Relaxed structures from a DFT study of the gas-phase silylation InF3 + SiH4 → In(SiH3)F2 + HF

They can include metastable forms and fragments. Learned potentials proposed many of the starting structures.

The products' complex (3 F, 4 H, 1 In and 1 Si atoms, singlet), relaxed in ωB97X-D3(BJ):
9
pbc="F F F"
In -0.849 -0.289 0.037
F -1.399 0.075 -1.907
F -0.13 -1.832 -1.572
F -2.374 -1.254 0.738
Si 1.086 0.939 1.054
H -0.671 -1.149 -2.07
H 1.588 0.166 2.214
H 0.612 2.274 1.489
H 2.137 1.071 0.018
